Relaxed crystal structures

SrGa2O4 (P63), relaxed in r2SCAN:
{"group": "P6_3", "cell": {"a": 9.144, "c": 8.455}, "sites": [["Sr", "2a", 0, 0, 0], ["Sr", "2b", "1/3", "2/3", 0.0242], ["Sr", "2b", "1/3", "2/3", 0.4737], ["Ga", "6c", 0.0167, 0.339, 0.3163], ["Ga", "6c", 0.0219, 0.3354, 0.7122], ["O", "6c", 0.102, 0.5571, 0.2413], ["O", "6c", 0.1161, 0.3721, 0.5138], ["O", "6c", 0.1043, 0.2199, 0.2204], ["O", "6c", 0.2086, 0.4209, 0.8417]]}

BaAl2O4 (P63), relaxed in r2SCAN:
{"group": "P6_3", "cell": {"a": 9.051, "c": 8.805}, "sites": [["Ba", "2a", 0, 0, 0], ["Ba", "2b", "1/3", "2/3", 0.0158], ["Ba", "2b", "1/3", "2/3", 0.5124], ["Al", "6c", 0.0088, 0.3387, 0.3141], ["Al", "6c", 0.0094, 0.3341, 0.7051], ["O", "6c", 0.0922, 0.5498, 0.2518], ["O", "6c", 0.048, 0.352, 0.5095], ["O", "6c", 0.1152, 0.2383, 0.2386], ["O", "6c", 0.2119, 0.4243, 0.7887]]}

BaGa2O4 (P63), relaxed in r2SCAN:
{"group": "P6_3", "cell": {"a": 9.3, "c": 8.835}, "sites": [["Ba", "2a", 0, 0, -0.0189], ["Ba", "2b", "1/3", "2/3", 0.012], ["Ba", "2b", "1/3", "2/3", 0.5], ["Ga", "6c", 0.0126, 0.3406, 0.3028], ["Ga", "6c", 0.0145, 0.3314, 0.6969], ["O", "6c", 0.0981, 0.5564, 0.2374], ["O", "6c", 0.0868, 0.3584, 0.4992], ["O", "6c", 0.1058, 0.2285, 0.2127], ["O", "6c", 0.2118, 0.4266, 0.8018]]}
